Relaxed point defects in NdIrSi3 (I4mm)

Each is one defect in a periodic cell, named by the atoms that it adds and removes. Nearby atoms may have rearranged, and its site needn't be the most stable one. Unless it was free, the lattice is the bulk crystal's, which may come from another functional.

One interstitial H atom (HIr2Nd2Si6), relaxed in r2SCAN with the lattice free:
11
Lattice="2.1122 -2.0977 4.8646 0.0059 -0.1756 -9.8072 4.231 4.0089 -19.5414" pbc="T T T"
Ir 4.219 3.869 -25.995
Si 4.23 2.193 -22.056
Si 2.119 1.674 -18.796
Si 4.145 1.874 -17.254
Nd 2.154 1.857 -14.713
Nd 6.274 1.921 -14.641
H 4.222 1.36 -13.626
Ir 2.124 1.937 -11.342
Si 2.112 -0.19 -7.533
Si 2.187 -0.041 -2.568
Si 2.086 -2.066 0.773
